Relaxed structures from a DFT study of H2S adsorbed on bare InAs(110)

They can include metastable forms and reference structures, such as a clean host or a free molecule. Learned potentials proposed many of the starting structures, and made any amorphous part.

A slab (As30H2In30S), relaxed in r2SCAN+rVV10 with the first 24 atoms held:
63
Lattice="12.9027 0 0 0 12.1648 0 0 0 26" pbc="T T F"
As 2.15 1.718 5.001
As 6.451 1.719 5
As 10.752 1.718 5.001
As 2.151 7.801 5
As 6.451 7.801 5
As 10.752 7.801 5
In 0 0.429 5.724
In 4.301 0.43 5.723
In 8.601 0.43 5.723
In 0 6.512 5.723
In 4.301 6.512 5.723
In 8.602 6.512 5.723
In 2.15 3.001 7.326
In 6.451 3 7.326
In 10.753 3.001 7.326
In 2.151 9.083 7.326
In 6.451 9.083 7.326
In 10.752 9.083 7.326
As 0 4.536 7.421
As 4.301 4.535 7.42
As 8.602 4.535 7.42
As 0 10.617 7.421
As 4.301 10.618 7.421
As 8.602 10.618 7.421
As 2.151 1.546 9.563
As 6.451 1.537 9.555
As 10.753 1.537 9.555
In 0 6.082 9.566
In 4.301 6.082 9.565
In 8.602 6.093 9.556
As 2.151 7.635 9.566
As 6.448 7.636 9.566
As 10.755 7.636 9.565
In 0.003 12.156 9.566
In 4.299 12.156 9.567
In 8.602 12.152 9.567
As 4.306 4.54 11.712
As 12.899 4.54 11.713
As 8.602 4.557 11.679
As 4.316 10.612 11.711
As 8.602 10.6 11.709
As 12.889 10.612 11.71
In 2.151 3.016 11.786
In 6.467 3.017 11.763
In 10.737 3.017 11.762
In 6.46 9.05 11.829
In 2.151 9.094 11.802
In 10.744 9.05 11.828
In 0.025 0.43 13.391
In 4.278 0.431 13.392
In 8.602 0.419 13.384
In 4.306 6.52 13.414
In 12.899 6.521 13.413
In 8.603 6.355 13.587
As 2.151 1.742 14.127
As 6.451 1.713 14.087
As 10.755 1.711 14.086
As 2.151 7.805 14.123
As 6.46 7.781 14.144
As 10.745 7.782 14.143
H 9.582 3.747 15.229
H 7.633 3.75 15.234
S 8.61 4.574 15.713
